Relaxed structures: amorphous SiO2/HfO2 with an oxide layer of 75% Dy and 25% Ho

Each slab has the added oxide between SiO2 below and HfO2 above. Learned potentials melted, quenched and relaxed it. DFT then relaxed only its middle, for up to 12 steps.

A slab (Dy6Hf24Ho2O108Si24), relaxed in r2SCAN:
164
Lattice="10.5 0 0 0 10.5 0 0 0 29" pbc="T T F"
O 0.8 4.905 5.123
O 2.121 7.28 5.106
O 3.674 9.359 5.412
O 4.831 1.484 5.516
O 0.813 2.128 5.468
O 10.127 7.461 5.478
O 3.021 3.514 5.583
Si 0.868 6.426 5.69
O 6.137 9.443 5.747
Si 1.425 3.586 5.871
O 0.05 10.174 5.881
Si 4.831 10.38 5.99
Si 3.241 7.932 6.078
Si 4.372 2.923 6.272
O 5.405 4.219 6.256
O 4.287 6.705 6.263
Si 9.913 8.779 6.431
O 6.742 6.724 6.499
Si 0.687 0.964 6.618
Si 6.857 8.357 6.743
O 8.355 8.876 6.661
Si 5.452 5.758 6.87
O 1.055 6.288 7.309
O 2.126 0.716 7.36
O 1.073 3.748 7.446
O 2.691 8.242 7.596
O 4.603 10.493 7.583
O 10.264 1.556 7.841
O 4.023 2.496 7.815
O 0.096 8.623 7.893
Si 3.498 0.993 8.213
Si 1.317 7.613 8.199
O 6.269 8.581 8.229
O 5.309 5.519 8.476
Si 0.381 2.865 8.601
Si 5.422 9.558 9.114
O 6.994 3.847 9.392
O 9.613 3.496 9.461
O 3.552 0.641 9.736
O 1.534 2.439 9.653
O 4.27 8.656 9.687
O 6.225 0.243 9.756
O 1.754 7.578 9.769
Si 5.825 4.899 9.861
Si 8.192 3.285 10.304
O 6.62 6.162 10.549
Si 3.076 8.07 10.669
O 7.776 1.831 10.835
O 4.774 4.271 10.87
Si 1.449 2.401 11.312
Si 3.572 0.338 11.361
Si 6.786 0.521 11.407
O 7.534 9.502 11.431
O 3.76 6.925 11.495
O 8.304 4.468 11.579
O 2.788 9.42 11.565
O 10.47 2.028 11.75
O 1.816 3.924 11.772
O 5.088 0.382 11.917
Si 7.423 5.929 11.912
O 2.636 1.491 11.964
O 8.582 7.088 12.081
Dy 3.553 5.109 12.433
Dy 10.412 4.707 12.484
O 1.34 6.43 12.602
Si 8.343 8.687 12.581
O 7.206 0.926 13.005
O 6.468 5.843 13.2
O 9.635 9.456 13.157
Ho 9.273 1.27 13.589
O 7.43 8.504 13.934
O 10.328 3.195 13.966
Si 1.202 6.607 14.183
O 10.359 5.758 14.543
O 2.604 5.83 14.683
Dy 6.323 10.375 14.751
O 3.412 3.339 14.856
O 5.012 8.591 14.903
Hf 6.291 6.947 14.982
O 1.16 8.03 14.965
O 1.948 0.874 15.331
O 8.425 0.091 15.392
O 4.526 0.929 15.508
O 8.285 2.613 15.527
Dy 9.412 8.6 15.478
Si 3.199 1.858 15.573
Dy 3.071 9.108 15.625
Hf 9.82 3.906 15.73
O 4.902 5.813 15.706
O 8.132 6.603 15.727
Si 2.837 4.603 15.768
O 1.324 4.22 16.187
Hf 8.27 1.319 17.154
O 3.18 2.265 17.194
O 10.108 2.436 17.21
O 3.269 4.907 17.341
O 3.061 7.558 17.275
O 6.416 7.602 17.291
O 6.478 10.294 17.268
O 6.431 2.279 17.445
O 9.889 7.608 17.419
O 9.938 10.192 17.36
O 9.742 5.014 17.507
O 3.156 10.156 17.543
Dy 1.229 0.991 17.667
O 6.535 5.064 17.698
Ho 1.168 6.328 17.684
Hf 4.875 1.048 17.848
Hf 4.827 6.315 17.789
Hf 8.154 6.354 17.832
O 8.341 2.512 19.006
Hf 6.572 3.605 19.043
Hf 6.541 9.012 18.971
Hf 9.944 8.993 19.032
Hf 10.028 3.642 19.058
Hf 3.009 3.653 19.067
Hf 2.969 8.821 19.081
O 1.316 2.552 19.191
O 1.24 7.805 19.215
O 4.768 7.812 19.229
O 4.708 2.523 19.262
O 8.17 7.773 19.257
O 1.299 5.04 19.416
O 8.221 10.278 19.44
O 8.292 5.019 19.534
O 4.649 5.081 19.47
O 1.232 10.266 19.485
O 4.878 10.346 19.477
O 3.008 3.901 21.134
O 6.505 3.903 21.136
O 10.007 3.898 21.138
O 3.007 9.149 21.15
O 10.007 9.147 21.148
O 6.506 9.151 21.15
O 3.008 1.176 21.337
O 6.51 1.176 21.34
O 10.008 1.17 21.342
O 3.007 6.428 21.335
O 6.513 6.428 21.34
O 10.01 6.426 21.335
Hf 1.259 0.061 21.633
Hf 4.758 0.063 21.633
Hf 8.257 0.061 21.635
Hf 1.258 5.313 21.62
Hf 4.759 5.316 21.62
Hf 8.26 5.313 21.623
Hf 10.009 2.647 22.722
Hf 3.009 2.652 22.719
Hf 6.509 2.651 22.721
Hf 3.009 7.894 22.729
Hf 6.51 7.896 22.731
Hf 10.01 7.894 22.729
O 1.261 3.942 23.091
O 4.755 3.944 23.091
O 8.254 3.94 23.093
O 4.758 6.749 23.149
O 1.259 9.189 23.105
O 4.757 9.189 23.105
O 8.254 9.188 23.107
O 1.259 1.503 23.152
O 4.759 1.504 23.15
O 8.259 1.502 23.155
O 1.258 6.747 23.151
O 8.264 6.747 23.154

A slab (Dy6Hf24Ho2O108Si24), relaxed in r2SCAN:
164
Lattice="10.5 0 0 0 10.5 0 0 0 29" pbc="T T F"
O 8.537 1.519 5.167
O 7.627 9.33 5.203
O 7.318 6.586 5.269
O 8.149 4.062 5.441
O 9.685 7.836 5.399
O 0.241 3.421 5.509
O 1.026 5.926 5.673
Si 9.214 2.897 5.826
O 5.529 4.662 5.813
Si 8.112 7.9 5.833
Si 7.677 0.293 5.897
Si 7.079 5.138 6.003
O 2.837 4.144 6.061
O 6.146 0.677 6.331
Si 1.261 4.443 6.31
Si 0.442 7.311 6.251
O 1.574 8.473 6.517
Si 4.309 4.074 6.739
O 4.557 2.524 7.051
O 8.451 0.153 7.315
O 9.367 2.627 7.423
O 7.882 7.853 7.454
Si 5.653 1.527 7.65
O 7.405 5.312 7.595
O 10.353 6.924 7.702
O 3.285 7.091 7.815
O 0.984 4.418 7.93
Si 2.449 8.462 7.901
Si 8.473 1.536 8.184
O 4.376 4.827 8.174
O 3.362 9.729 8.249
O 7.002 2.208 8.253
Si 7.291 6.694 8.443
O 5.745 7.101 8.591
Si 0.214 5.635 8.741
Si 4.351 6.326 8.749
O 5.226 0.657 8.911
O 1.265 8.677 9.011
O 9.108 1.188 9.604
O 9.702 4.675 9.587
Si 4.001 10.364 9.59
O 7.857 6.572 9.939
O 1.026 6.353 9.961
O 3.012 0.817 10.398
O 4.07 6.507 10.369
Si 1.079 7.927 10.406
O 4.655 9.145 10.491
O 5.138 2.601 10.981
Si 8.762 1.423 11.139
Dy 3.065 2.909 11.114
Si 9.968 4.341 11.172
Si 3.979 7.892 11.3
O 2.406 8.24 11.257
O 10.409 8.443 11.389
O 7.221 1.068 11.476
O 1.036 3.992 11.504
Si 7.681 6.19 11.545
O 9.218 2.916 11.573
O 6.481 5.085 11.797
O 9.116 5.482 11.956
O 9.515 0.432 12.126
Si 5.85 1.724 12.076
O 7.329 7.509 12.359
O 5.186 0.408 12.724
O 3.949 4.442 12.701
O 2.631 1.728 12.906
O 4.306 8.002 12.887
Dy 7.705 9.552 12.921
Si 5.566 4.418 12.987
Si 0.365 8.477 13.002
Dy 0.47 1.788 13.108
O 6.112 2.826 13.306
O 1.028 7.049 13.257
O 1.363 9.773 13.373
Hf 3.327 10.429 13.371
Ho 1.874 5.244 13.718
O 9.572 8.844 13.916
O 0.257 3.771 13.97
O 5.978 5.047 14.427
O 7.628 0.681 14.569
Dy 5.233 7.065 14.811
O 6.38 8.988 14.783
O 3.489 0.262 15.25
O 0.317 1.452 15.206
O 3.343 5.898 15.265
Dy 6.589 2.536 15.643
Si 7.109 10.112 15.7
O 1.425 8.152 15.821
Ho 0.011 9.909 15.753
Hf 0.057 3.365 15.89
O 0.522 5.499 15.852
O 2.155 3.248 16.244
O 8.613 2.714 16.34
O 8.364 9.313 16.405
Si 0.876 6.857 16.602
O 6.413 0.605 16.776
Hf 3.054 1.44 16.933
Hf 3.43 4.766 16.92
O 4.635 2.873 17.008
O 5.004 7.715 17.012
O 1.682 10.44 17.186
Dy 3.126 8.767 17.303
O 5.296 5.208 17.569
O 2.088 6.532 17.738
O 10.249 7.491 17.651
O 4.175 0.099 17.918
O 9.909 0.19 17.888
O 10.375 3.35 17.963
Hf 8.819 1.967 18.299
Hf 8.667 8.928 18.378
O 7.139 2.941 18.641
O 7.524 7.388 18.668
O 2.947 4.232 18.836
Hf 5.664 6.992 18.816
O 2.129 1.735 18.889
O 7.664 0.044 19.023
Hf 5.345 3.642 19.059
Hf 1.003 0.118 19.214
Hf 5.671 0.131 19.223
O 2.098 8.836 19.268
Hf 0.887 7.201 19.446
Hf 1.188 3.525 19.462
O 5.049 8.768 19.713
O 0.213 5.343 19.834
O 4.867 1.839 19.868
O 10.187 1.81 19.901
O 10.093 8.799 19.864
O 5.098 5.415 19.96
O 0.938 0.088 21.527
O 6.183 0.097 21.504
O 0.938 3.582 21.526
O 6.185 3.586 21.505
O 0.936 7.086 21.529
O 6.184 7.091 21.508
O 3.654 0.09 21.707
O 8.91 0.086 21.711
O 3.656 3.589 21.709
O 8.91 3.583 21.713
O 3.654 7.09 21.705
O 8.911 7.087 21.716
Hf 4.773 1.84 21.988
Hf 10.028 1.835 22.008
Hf 4.772 5.34 21.989
Hf 10.025 5.335 22.011
Hf 4.771 8.841 21.986
Hf 10.027 8.838 22.01
Hf 2.193 0.087 23.109
Hf 7.434 0.088 23.093
Hf 2.192 3.586 23.108
Hf 7.433 3.584 23.094
Hf 2.193 7.087 23.108
Hf 7.434 7.088 23.095
O 0.897 1.839 23.485
O 3.342 1.836 23.525
O 6.141 1.844 23.465
O 8.583 1.834 23.527
O 0.896 5.337 23.485
O 3.34 5.339 23.523
O 6.14 5.342 23.462
O 8.58 5.335 23.526
O 0.897 8.839 23.485
O 3.341 8.837 23.524
O 6.141 8.847 23.458
O 8.581 8.838 23.528

A slab (Dy6Hf24Ho2O108Si24), relaxed in r2SCAN:
164
Lattice="10.5 0 0 0 10.5 0 0 0 29" pbc="T T F"
O 0.289 7.352 5.186
O 8.168 8.371 5.185
O 7.539 0.433 5.345
O 5.524 9.154 5.316
O 8.546 5.795 5.394
O 2.95 8.216 5.391
O 7.878 3.098 5.72
Si 9.219 7.242 5.719
Si 7.068 9.426 5.786
O 3.415 0.221 6.047
Si 4.06 9.236 6.046
O 9.895 1.526 6.113
O 10.325 4.081 6.091
Si 1.636 7.568 6.113
Si 8.265 1.59 6.222
O 1.94 2.366 6.24
Si 8.732 4.411 6.213
Si 0.412 2.685 6.656
O 2.099 6.208 6.885
Si 2.875 1.327 7.091
O 9.375 7.399 7.337
O 1.203 8.597 7.302
O 7.112 9.356 7.418
O 4.313 8.902 7.597
O 4.19 2.051 7.736
O 7.849 1.303 7.8
O 8.316 4.594 7.757
O 9.588 9.929 8.05
Si 10.303 8.498 8.1
O 1.874 0.763 8.281
O 0.317 2.795 8.285
O 5.764 4.244 8.286
O 3.12 4.274 8.311
Si 2.657 5.803 8.36
Si 8.041 10.284 8.386
Si 4.426 3.384 8.639
O 3.954 6.67 8.816
Si 7.268 4.414 8.954
Si 4.217 8.245 9.048
Si 0.859 1.619 9.248
O 1.429 5.966 9.413
O 10.475 8.185 9.654
O 2.916 8.899 9.718
O 7.385 5.801 9.79
O 7.817 3.205 9.92
O 7.659 10.031 9.939
O 9.891 1.26 10.022
O 5.529 8.475 9.964
O 4.468 3.081 10.248
O 1.779 2.193 10.412
Si 0.635 6.906 10.445
Si 9.006 2.523 10.791
Si 6.714 9.028 10.896
O 9.829 6.219 11.047
O 10.193 3.611 11.108
Si 8.211 6.293 11.087
Si 2.29 9.048 11.192
O 7.838 7.88 11.3
O 1.135 10.171 11.319
O 1.603 7.584 11.544
Si 1.185 3.122 11.622
Si 3.93 3.248 11.812
O 2.479 4.088 11.832
Dy 9.554 10.217 11.882
O 8.431 1.657 12.032
O 3.388 9.602 12.194
O 6.397 9.807 12.25
O 7.834 5.274 12.258
O 3.833 1.847 12.621
O 5.05 4.156 12.587
O 0.855 2.247 12.904
O 4.931 6.817 12.901
Hf 2.055 0.444 13.417
Dy 6.306 1.445 13.554
Si 5.074 5.42 13.644
Ho 4.732 8.822 13.726
O 0.027 10.471 13.719
Si 8.049 5.142 13.855
O 8.409 3.631 14.324
O 9.136 6.187 14.395
O 6.563 5.477 14.455
O 2.651 9.34 14.543
O 5.202 0.156 14.802
Dy 10.069 1.915 14.81
O 4.121 5.215 14.948
O 7.977 1.017 15.105
O 2.021 1.499 15.09
O 5.72 2.742 15.152
O 4.558 7.906 15.718
Hf 9.442 7.264 16.02
O 0.67 8.053 15.965
Dy 3.953 1.511 16.08
O 7.952 8.533 16.061
Hf 7.37 3.184 16.195
Hf 2.572 8.465 16.329
Hf 4.876 6.189 16.535
O 9.366 2.713 16.711
Hf 7.683 10.342 16.797
O 6.34 4.696 17.102
O 3.293 10.12 17.114
O 6.757 1.745 17.416
O 3.119 6.586 17.435
O 9.563 6.101 17.579
O 9.393 10.469 17.754
O 2.974 1.918 18.158
O 5.986 6.878 18.239
O 6.221 10.058 18.296
O 1.635 8.707 18.589
Dy 9.702 2.007 18.816
O 8.178 3.73 18.986
Hf 2.838 10.496 19.013
Hf 6.439 4.955 19.124
O 0.632 3.664 19.22
Hf 6.216 1.531 19.333
O 5.236 3.345 19.286
Hf 9.77 5.169 19.272
Hf 2.804 7.186 19.39
Hf 6.216 8.416 19.462
O 8.114 8.587 19.488
Ho 10.064 9.223 19.511
Dy 2.898 3.468 19.607
O 4.07 8.739 19.557
O 0.963 0.56 19.844
O 4.282 5.764 19.901
O 1.01 6.231 19.904
O 4.462 0.799 19.991
O 8.025 0.977 19.963
O 7.979 5.978 19.999
O 2.74 2.199 21.543
O 6.236 2.196 21.542
O 9.739 2.194 21.542
O 2.732 7.447 21.538
O 6.239 7.444 21.54
O 9.741 7.444 21.54
O 2.738 4.921 21.733
O 6.239 4.919 21.733
O 9.739 4.916 21.729
O 2.739 10.173 21.734
O 6.238 10.169 21.732
O 9.739 10.168 21.731
Hf 0.99 0.789 22.025
Hf 4.489 0.789 22.026
Hf 7.989 0.786 22.024
Hf 0.988 6.038 22.022
Hf 4.488 6.036 22.021
Hf 7.99 6.036 22.022
Hf 2.738 3.453 23.126
Hf 6.238 3.451 23.125
Hf 9.739 3.452 23.124
Hf 2.737 8.701 23.122
Hf 6.238 8.701 23.122
Hf 9.739 8.701 23.123
O 0.989 2.161 23.497
O 4.489 2.162 23.498
O 7.988 2.16 23.494
O 0.988 7.41 23.496
O 4.484 7.411 23.489
O 7.99 7.41 23.492
O 0.986 4.603 23.551
O 4.488 4.603 23.551
O 7.99 4.602 23.552
O 0.987 9.852 23.552
O 4.489 9.851 23.551
O 7.988 9.851 23.551

A slab (Dy6Hf24Ho2O108Si24), relaxed in r2SCAN:
164
Lattice="10.5 0 0 0 10.5 0 0 0 29" pbc="T T F"
O 8.62 4.161 5.071
O 0.747 5.16 5.229
O 5.714 4.137 5.263
O 2.702 7.331 5.356
O 5.277 7.773 5.543
O 3.892 2.138 5.691
Si 7.195 4.681 5.741
O 7.341 6.293 5.68
Si 10.064 4.243 5.89
Si 2.022 5.938 5.946
O 3.81 9.864 5.868
O 3.202 4.806 5.979
Si 4.367 3.67 6.113
Si 3.845 8.242 6.11
O 0.061 2.708 6.239
O 7.486 8.92 6.329
Si 6.628 7.547 6.396
O 9.301 0.423 6.509
Si 3.911 0.792 6.649
O 9.757 8.275 7.242
Si 8.727 9.537 7.16
O 7.202 4.192 7.279
O 9.688 4.899 7.342
O 1.394 6.51 7.328
Si 9.943 1.676 7.364
O 5.21 1.019 7.645
O 2.667 0.768 7.659
O 4.679 3.568 7.703
O 3.847 7.892 7.714
O 6.277 7.185 7.963
Si 0.535 7.675 8.049
Si 8.517 4.153 8.199
O 8.979 2.593 8.315
O 1.433 8.998 8.292
O 0.371 0.977 8.495
Si 5.148 2.332 8.631
O 8.257 10.079 8.61
Si 1.675 0.043 8.696
Si 4.896 7.31 8.821
O 0.043 6.912 9.402
O 3.739 2.349 9.48
O 8.638 4.9 9.637
O 5.585 8.673 9.607
O 4.233 6.189 9.717
O 6.265 2.359 9.791
Si 7.123 9.357 9.753
O 2.341 0.211 10.177
Si 9.949 5.694 10.277
O 8.029 8.191 10.42
O 0.541 4.508 10.611
Si 3.179 1.514 10.707
O 6.854 0.045 10.802
Si 6.152 1.441 11.197
Si 4.094 5.942 11.329
O 4.537 1.152 11.561
O 2.114 2.391 11.584
O 3.043 4.748 11.586
Si 1.634 3.963 11.747
O 9.394 6.348 11.659
O 5.61 5.651 11.829
Si 8.613 7.791 11.875
O 3.509 7.234 12.071
O 9.826 1.158 12.447
O 6.941 2.12 12.406
O 9.626 8.889 12.429
Dy 9.037 3.06 12.649
O 7.357 7.532 12.898
O 0.801 4.105 13.116
Si 6.355 6.243 13.172
Si 9.794 10.295 13.33
O 7.332 5.091 13.708
Si 3.717 7.616 13.666
O 3.874 9.186 13.765
Dy 2.908 0.483 14.124
O 5.122 6.813 14.088
O 0.753 10.111 14.058
O 8.4 10.307 14.2
O 2.422 7.09 14.512
O 4.648 1.731 14.603
O 8.591 2.875 14.648
Ho 6.901 1.427 14.695
Dy 1.358 5.221 15.066
O 2.863 3.955 15.637
Hf 7.957 4.606 15.608
Dy 7.747 8.683 15.759
O 9.872 5.133 15.933
Ho 1.277 8.692 15.874
O 6.246 3.549 16.016
O 2.619 10.447 16.119
O 6.417 10.402 16.114
Hf 4.393 2.898 16.181
O 9.76 9.035 16.243
O 7.317 6.444 16.286
O 1.323 6.49 17.187
O 4.479 1.544 17.707
O 7.937 1.471 17.823
O 8.202 4.299 17.813
O 4.349 4.12 17.947
O 4.338 6.734 17.937
Dy 9.752 0.16 18.028
O 1.09 1.386 17.953
O 1.131 4.118 18.041
Hf 10.019 5.294 18.029
Dy 6.148 5.476 18.009
O 7.79 9.226 17.956
O 1.246 9.259 17.99
Hf 6.266 0.204 18.149
O 4.528 9.496 18.117
Hf 2.775 0.22 18.203
Hf 2.779 5.483 18.324
O 9.717 7.002 19.075
Hf 8.021 2.827 19.411
Hf 1.012 2.71 19.521
O 6.4 6.997 19.5
Hf 4.513 8.087 19.49
O 6.227 1.678 19.648
Hf 4.542 2.824 19.568
Hf 0.991 8.132 19.575
Hf 7.998 8.16 19.607
O 2.853 1.671 19.73
O 9.72 1.743 19.704
O 2.588 6.905 19.732
O 6.276 4.194 19.899
O 9.797 4.284 19.882
O 2.813 4.24 19.998
O 9.784 9.415 19.965
O 2.743 9.45 19.984
O 6.304 9.487 19.996
O 1.023 3.079 21.627
O 4.521 3.085 21.624
O 8.03 3.079 21.626
O 1.026 8.329 21.634
O 4.525 8.333 21.632
O 8.034 8.328 21.635
O 1.022 0.357 21.829
O 4.524 0.359 21.824
O 8.026 0.355 21.828
O 1.024 5.607 21.827
O 4.526 5.611 21.819
O 8.027 5.608 21.824
Hf 2.775 4.497 22.108
Hf 6.275 4.498 22.107
Hf 9.776 4.494 22.112
Hf 2.772 9.745 22.117
Hf 6.274 9.746 22.116
Hf 9.776 9.743 22.12
Hf 1.023 1.834 23.214
Hf 4.523 1.835 23.208
Hf 8.024 1.832 23.212
Hf 1.026 7.08 23.219
Hf 4.527 7.081 23.214
Hf 8.029 7.079 23.218
O 2.774 0.689 23.639
O 6.272 0.688 23.637
O 9.772 0.686 23.642
O 2.772 3.129 23.583
O 6.272 3.128 23.578
O 9.773 3.128 23.588
O 2.779 5.934 23.636
O 6.276 5.935 23.635
O 9.775 5.933 23.64
O 2.774 8.377 23.59
O 6.277 8.377 23.588
O 9.779 8.375 23.597

A slab (Dy6Hf24Ho2O108Si24), relaxed in r2SCAN:
164
Lattice="10.5 0 0 0 10.5 0 0 0 29" pbc="T T F"
O 6.755 5.609 5.388
O 3.919 6.022 5.378
O 9.316 6.219 5.395
O 10.026 8.776 5.394
O 8.464 3.611 5.562
O 1.366 6.71 5.561
O 8.96 0.891 5.777
Si 8.218 5.173 5.961
Si 10.4 7.28 5.962
O 2.693 2.35 6.075
O 5.055 3.831 6.129
Si 5.292 5.45 6.061
O 0.951 0.298 6.242
Si 9.948 10.167 6.245
Si 2.692 6.386 6.412
Si 8.991 2.382 6.481
Si 4.161 2.634 6.747
O 4.995 1.237 6.769
Si 1.38 1.749 6.84
O 0.071 2.704 6.754
O 3.12 7.67 7.306
O 5.401 6.365 7.428
O 5.299 9.043 7.381
O 2.547 5.173 7.506
O 8.339 5.241 7.58
O 10.437 7.407 7.593
O 9.418 9.768 7.743
O 8.08 2.36 7.835
Si 5.199 0.071 7.896
Si 4.609 7.704 7.964
O 3.86 3.095 8.269
O 1.715 1.569 8.404
O 6.625 0.3 8.603
Si 9.597 8.398 8.593
Si 3.162 4.442 8.833
O 3.906 0.121 8.874
O 8.208 7.57 8.862
Si 8.342 5.941 9.021
Si 7.627 1.469 9.143
O 4.986 7.623 9.521
Si 2.668 0.946 9.551
O 1.768 4.378 9.694
O 8.963 0.936 9.828
O 4.229 5.191 9.781
O 6.942 5.624 9.827
O 9.63 5.322 9.859
O 10.424 8.646 9.947
Si 5.463 6.201 10.159
O 6.734 2.212 10.334
O 1.697 10.462 10.446
O 3.202 2.139 10.496
Si 0.496 4.763 10.664
Si 1.271 8.937 10.844
O 2.488 7.965 10.897
O 0.227 3.35 11.511
Dy 9.448 0.376 11.729
O 0.973 5.83 11.744
O 5.285 6.424 11.733
Si 6.495 1.757 11.902
Si 3.528 2.443 12.062
Dy 2.997 6.352 12.215
O 7.424 0.493 12.286
O 4.911 1.603 12.296
O 0.404 9.088 12.303
O 3.611 3.987 12.586
O 2.173 1.817 12.758
O 7.005 2.991 12.844
Si 0.829 2.731 12.925
O 10.127 1.709 13.37
Dy 6.347 6.01 13.568
Si 0.588 8.461 13.838
O 2.17 8.136 13.914
O 1.244 3.909 13.976
O 8.118 4.643 14.334
O 4.256 6.44 14.287
O 10.178 7.168 14.277
Si 7.012 3.438 14.405
O 5.624 4.226 14.709
O 7.341 7.423 14.655
O 10.431 9.571 14.85
Ho 3.404 4.247 14.946
Dy 10.146 4.857 15.072
Ho 9.2 1.086 15.393
O 3.458 2.129 15.375
O 7.26 2.335 15.537
Hf 3.395 7.74 15.506
O 3.931 9.771 15.519
Hf 8.821 8.167 15.612
O 2.057 6.138 15.734
O 7.899 9.841 15.724
O 10.223 2.838 15.927
Si 3.723 0.755 16.119
O 2.453 0.632 17.219
O 4.954 0.982 17.247
O 4.995 7.582 17.224
O 10.303 4.966 17.32
O 7.754 7.631 17.346
O 2.448 4.333 17.42
O 7.679 4.486 17.423
O 2.444 8.043 17.399
O 10.356 7.98 17.363
Dy 6.524 9.626 17.439
O 10.291 0.601 17.45
Dy 1.134 2.567 17.501
O 5.15 4.418 17.518
O 7.6 1.021 17.624
Hf 6.604 2.759 17.691
Hf 1.404 6.139 17.708
Hf 6.46 6.076 17.876
Hf 1.135 9.597 17.902
Hf 8.999 0.917 19.047
Hf 3.791 4.259 19.001
Hf 9.144 4.466 18.979
Hf 3.9 7.92 19.021
Hf 3.858 0.855 19.088
Hf 9.085 7.84 19.05
O 8.03 9.561 19.122
O 2.756 2.501 19.195
O 7.957 2.78 19.242
O 2.813 6.144 19.175
O 7.948 6.131 19.34
O 2.669 9.656 19.296
O 5.292 2.562 19.397
O 10.447 2.696 19.355
O 5.216 9.599 19.373
O 0.066 6.215 19.477
O 5.304 6.243 19.494
O 0.02 9.57 19.526
O 4.13 0.89 21.132
O 9.38 0.895 21.129
O 4.134 4.391 21.132
O 9.383 4.396 21.131
O 4.136 7.896 21.135
O 9.387 7.888 21.132
O 1.405 0.89 21.325
O 6.655 0.891 21.328
O 1.409 4.391 21.327
O 6.659 4.392 21.326
O 1.414 7.89 21.326
O 6.661 7.889 21.328
Hf 0.291 2.641 21.613
Hf 5.54 2.642 21.616
Hf 0.293 6.141 21.616
Hf 5.544 6.14 21.616
Hf 0.294 9.639 21.612
Hf 5.542 9.639 21.617
Hf 2.876 0.889 22.714
Hf 8.126 0.891 22.714
Hf 2.876 4.388 22.716
Hf 8.128 4.391 22.715
Hf 2.88 7.889 22.717
Hf 8.13 7.89 22.716
O 1.727 2.638 23.142
O 4.168 2.64 23.084
O 6.978 2.642 23.143
O 9.418 2.643 23.082
O 1.73 6.141 23.146
O 4.171 6.138 23.085
O 6.981 6.14 23.145
O 9.422 6.14 23.088
O 1.729 9.639 23.141
O 4.171 9.642 23.09
O 6.98 9.639 23.142
O 9.42 9.643 23.08

A slab (Dy6Hf24Ho2O108Si24), relaxed in r2SCAN:
164
Lattice="10.5 0 0 0 10.5 0 0 0 29" pbc="T T F"
O 10.09 9.16 5.083
O 9.346 1.275 5.167
O 10.116 6.56 5.152
O 9.196 4.045 5.298
O 2.081 8.043 5.392
Si 0.441 7.893 5.664
O 7.469 5.895 5.833
Si 9.087 5.543 5.944
Si 9.2 10.285 5.859
O 4.703 9.292 5.983
O 7.614 9.796 5.955
O 5.853 1.203 6.149
Si 9.341 2.633 6.088
O 4.55 5.86 6.139
Si 3.198 8.731 6.464
Si 6.062 10.117 6.494
O 5.995 3.833 6.61
Si 6.083 5.442 6.606
O 0.166 2.857 6.99
Si 6.465 2.39 7.092
O 8.076 2.392 7.067
O 2.293 9.936 7.059
Si 3.392 6.002 7.341
O 0.282 7.858 7.306
O 10.027 10.475 7.264
O 1.754 5.787 7.407
O 9.614 5.577 7.52
O 3.493 7.612 7.617
O 6.267 6.156 8.049
Si 1.002 10.329 7.958
Si 0.398 6.431 8.116
O 6.15 9.936 8.111
O 3.85 4.76 8.31
O 1.461 1.271 8.54
Si 0.568 2.601 8.532
O 6.029 2.026 8.61
O 1.427 3.805 9.146
O 0.893 9.321 9.225
Si 6.313 0.582 9.287
O 9.796 2.312 9.471
Si 2.933 4.249 9.563
Si 6.191 6.345 9.677
O 0.354 6.38 9.688
O 7.729 0.728 10.117
O 7.704 6.74 10.115
O 3.583 2.904 10.162
O 5.058 0.505 10.296
O 5.765 4.955 10.434
O 5.249 7.493 10.414
O 7.761 3.363 10.523
O 2.771 5.589 10.471
Si 8.678 2.006 10.573
Si 0.461 9.05 10.758
O 9.374 8.6 10.872
Si 4.326 1.771 11.014
Si 1.374 6.271 10.989
Si 6.475 3.862 11.381
Si 8.264 7.574 11.389
O 1.437 7.855 11.376
O 0.581 10.409 11.529
O 5.494 2.618 11.811
O 3.264 1 11.954
Si 5.327 7.89 12.026
O 9.307 2.107 12.086
O 0.788 5.273 12.059
O 6.966 8.226 12.226
O 8.848 6.58 12.507
O 4.535 9.247 12.527
Dy 9.447 4.448 12.562
O 7.114 4.353 12.779
O 4.858 6.744 13.028
Si 3.505 10.359 13.085
Dy 0.499 1.047 13.232
O 2.109 9.863 13.728
O 2.015 2.382 13.925
O 4.211 0.723 14.333
Dy 7.93 6.823 14.512
Ho 6.488 3.432 14.7
O 9.371 4.819 14.662
Si 3.295 2.152 14.852
O 4.382 3.347 14.852
Dy 4.088 6.207 14.966
O 0.068 7.479 15.039
O 10.333 0.076 15.089
O 2.126 5.453 15.222
O 6.325 5.437 15.288
Hf 1.13 9.018 15.419
O 6.154 7.898 15.717
O 3.038 8.207 15.748
Hf 0.373 5.535 15.899
Dy 4.896 9.66 16.067
O 7.322 2.137 16.162
O 2.793 1.618 16.3
O 8.573 6.779 16.57
Dy 9.125 0.984 16.806
Hf 6.487 6.415 17.161
O 5.394 0.722 17.513
O 0.907 4.055 17.503
O 0.808 9.111 17.545
O 8.326 9.594 17.633
O 7.16 4.5 17.722
O 4.54 6.078 17.688
O 0.617 6.588 17.665
Hf 2.177 2.465 18
O 4.328 8.986 17.95
O 0.441 1.298 18.132
Hf 6.293 2.45 18.134
O 4.242 3.244 18.056
Ho 2.702 7.644 18.052
Hf 9.387 7.8 18.135
O 8.126 1.631 18.653
O 7.409 6.967 18.835
O 2.699 0.946 19.256
Hf 4.138 4.779 19.323
Hf 0.749 5.136 19.32
Hf 0.969 10.263 19.35
Hf 4.497 10.411 19.354
Hf 7.99 5.088 19.506
O 2.563 6.093 19.503
Hf 7.628 10.368 19.47
O 9.654 6.416 19.624
O 5.977 1.249 19.826
O 2.381 3.656 19.797
O 9.581 3.894 19.844
O 2.463 8.977 19.843
O 9.578 9.286 19.813
O 6.07 4.039 19.878
O 6.081 9.156 19.911
O 0.783 4.998 21.519
O 4.299 4.995 21.521
O 7.787 5.001 21.522
O 4.299 10.245 21.526
O 7.799 10.25 21.524
O 0.788 10.251 21.522
O 0.788 2.475 21.713
O 4.291 2.469 21.71
O 7.789 2.474 21.715
O 0.794 7.725 21.709
O 4.296 7.722 21.714
O 7.795 7.723 21.719
Hf 2.54 3.588 22
Hf 6.04 3.592 22.005
Hf 9.537 3.593 22.003
Hf 2.545 8.841 22.006
Hf 6.047 8.841 22.008
Hf 9.544 8.845 22.006
Hf 0.789 1.008 23.104
Hf 4.292 1.007 23.105
Hf 7.791 1.007 23.105
Hf 0.79 6.258 23.099
Hf 4.293 6.255 23.102
Hf 7.793 6.255 23.107
O 2.54 2.157 23.53
O 6.037 2.158 23.534
O 9.539 2.159 23.532
O 2.541 4.965 23.465
O 6.042 4.965 23.478
O 9.538 4.967 23.475
O 2.541 7.405 23.531
O 6.041 7.407 23.536
O 9.547 7.408 23.532
O 2.541 10.216 23.473
O 6.048 10.217 23.477
O 9.544 10.217 23.48
